Relaxed surfaces of NiPt3Al4 (R3)

Miller indices refer to the conventional cell with roughly a = 6.8 Å, c = 8.3 Å. A slab's termination, or an adsorbate's site, needn't be the most stable one. Unless it was free, the lattice is the bulk crystal's, which may come from another functional.

A (10-11) slab (12 Al, 3 Ni and 9 Pt atoms), relaxed in r2SCAN with the first 8 atoms held:
24
Lattice="4.8169 0 0 0.0048 4.8169 0 0 0 27.2022" pbc="T T F"
Pt 0.708 1.66 11.927
Al 3.188 0.733 11.951
Pt 3.161 3.128 12.909
Al 0.736 4.085 12.885
Ni 4.102 0.716 14.333
Al 1.668 1.627 14.349
Al 4.09 3.15 15.244
Pt 1.696 4.107 15.275
Al 3.081 0.744 7.277
Pt 0.695 1.636 7.306
Al 0.752 4.072 7.982
Pt 3.181 3.16 8.078
Ni 4.094 0.713 9.58
Al 1.7 1.669 9.574
Al 4.084 3.163 10.417
Pt 1.675 4.132 10.439
Al 3.195 0.739 16.766
Pt 0.737 1.673 16.766
Pt 3.177 3.12 17.675
Al 0.74 4.107 17.686
Ni 4.084 0.767 19.107
Al 1.65 1.648 19.289
Al 4.154 3.209 19.993
Pt 1.689 4.099 19.977

A (10-11) slab (12 Al, 3 Ni and 9 Pt atoms), relaxed in r2SCAN with the first 8 atoms held:
24
Lattice="4.8169 0 0 0.0048 4.8169 0 0 0 27.2459" pbc="T T F"
Ni 4.097 0.721 11.927
Al 1.663 1.632 11.942
Al 4.085 3.155 12.838
Pt 1.691 4.112 12.869
Pt 0.708 1.66 14.337
Al 3.188 0.733 14.362
Pt 3.161 3.128 15.319
Al 0.736 4.085 15.295
Al 1.866 1.653 7.267
Ni 4.175 0.72 7.417
Al 4.085 3.141 7.898
Pt 1.679 4.092 7.999
Al 3.17 0.701 9.589
Pt 0.722 1.677 9.568
Pt 3.165 3.113 10.493
Al 0.734 4.088 10.451
Ni 4.084 0.691 16.783
Al 1.667 1.629 16.762
Pt 1.684 4.114 17.628
Al 4.096 3.114 17.654
Pt 0.732 1.603 19.141
Al 3.178 0.728 19.277
Pt 3.144 3.143 19.995
Al 0.695 4.015 20.028

A (11-23) slab (20 Al, 5 Ni and 15 Pt atoms), relaxed in r2SCAN with the first 11 atoms held:
40
Lattice="4.8169 0 0 0.0048 10.7752 0 0 0 23.5063" pbc="T T F"
Pt 0.704 0.087 9.936
Al 1.663 5.441 9.935
Al 4.085 6.403 11.417
Pt 3.156 0.961 11.471
Al 3.188 3.556 11.697
Ni 4.102 8.942 11.667
Al 0.731 1.828 11.877
Pt 1.691 7.245 11.872
Pt 0.708 4.396 12.09
Al 1.668 9.75 12.088
Al 4.09 10.712 13.57
Al 4.162 8.654 7.161
Pt 3.187 3.114 7.26
Al 3.135 5.626 7.422
Ni 4.104 0.307 7.532
Al 0.774 3.981 7.468
Pt 1.764 9.385 7.567
Al 1.687 1.092 7.656
Pt 0.73 6.517 7.785
Al 4.094 2.091 9.266
Pt 3.173 7.404 9.312
Ni 4.121 4.63 9.545
Al 3.167 10.02 9.541
Pt 1.667 2.936 9.746
Al 0.75 8.308 9.689
Pt 3.188 5.258 13.61
Ni 4.081 2.471 13.802
Al 3.183 7.88 13.841
Pt 1.709 0.773 13.99
Al 0.742 6.124 14.026
Al 1.691 3.301 14.248
Pt 0.697 8.724 14.239
Ni 4.12 6.849 15.846
Pt 3.143 9.586 15.795
Al 4.045 4.333 15.938
Al 3.139 1.403 16.103
Pt 1.638 5.126 16.118
Pt 0.652 2.268 16.226
Al 0.704 10.49 16.171
Al 1.73 7.557 16.343

A (3-1-21) slab (20 Al, 5 Ni and 15 Pt atoms), relaxed in r2SCAN with the first 12 atoms held:
40
Lattice="4.8169 0 0 0.0144 10.7666 0 0 0 23.5317" pbc="T T F"
Ni 4.097 3.124 9.94
Al 3.193 8.533 9.957
Pt 1.686 2.271 11.42
Al 0.736 7.64 11.447
Pt 0.708 5.043 11.675
Al 1.673 10.405 11.701
Al 4.08 1.401 11.821
Pt 3.161 6.795 11.897
Al 3.188 4.225 12.112
Ni 4.107 9.583 12.095
Al 0.731 3.332 13.602
Pt 1.696 8.729 13.575
Pt 1.667 0.062 7.236
Al 0.711 5.435 7.168
Al 1.749 8.316 7.39
Al 4.054 9.918 7.408
Pt 0.714 2.922 7.46
Al 3.151 2.101 7.641
Pt 3.153 4.651 7.623
Ni 4.138 7.433 7.867
Pt 1.695 6.601 9.244
Al 0.719 1.181 9.27
Al 1.68 3.946 9.536
Pt 0.705 9.35 9.569
Al 4.081 5.693 9.672
Pt 3.17 0.337 9.754
Pt 0.699 0.731 13.803
Al 1.673 6.089 13.867
Pt 3.148 2.482 14.021
Al 4.101 7.891 14.001
Ni 4.116 5.262 14.272
Al 3.171 10.675 14.253
Pt 1.738 4.397 15.748
Pt 0.693 7.146 15.926
Al 0.771 9.761 15.938
Ni 4.112 1.003 16.149
Al 1.642 1.793 16.088
Al 4.168 3.504 16.126
Pt 3.184 8.993 16.135
Al 3.137 6.451 16.344

A (11-20) slab (12 Al, 3 Ni and 9 Pt atoms), relaxed in r2SCAN with the first 10 atoms held:
24
Lattice="4.8169 0 0 -0.0096 6.8087 0 0 0 23.9989" pbc="T T F"
Al 3.154 5.085 10.073
Al 0.732 6.795 10.518
Al 1.633 2.758 11.136
Pt 3.136 0.685 11.173
Pt 4.113 3.396 11.809
Pt 1.661 5.127 12.153
Ni 0.725 1.026 12.847
Al 4.086 5.787 12.847
Al 3.159 1.681 13.481
Al 0.737 3.391 13.926
Al 0.636 3.573 7.311
Pt 3.054 4.091 7.834
Al 1.73 6.206 7.803
Pt 4.197 6.682 8.427
Pt 1.688 1.739 8.69
Al 4.09 2.286 9.347
Ni 0.705 4.416 9.588
Pt 3.117 4.111 14.469
Al 1.637 6.24 14.631
Pt 4.134 0.005 15.299
Pt 1.69 1.786 15.544
Ni 0.658 4.435 16.106
Al 4.107 2.365 16.192
Al 3.079 5.044 16.761
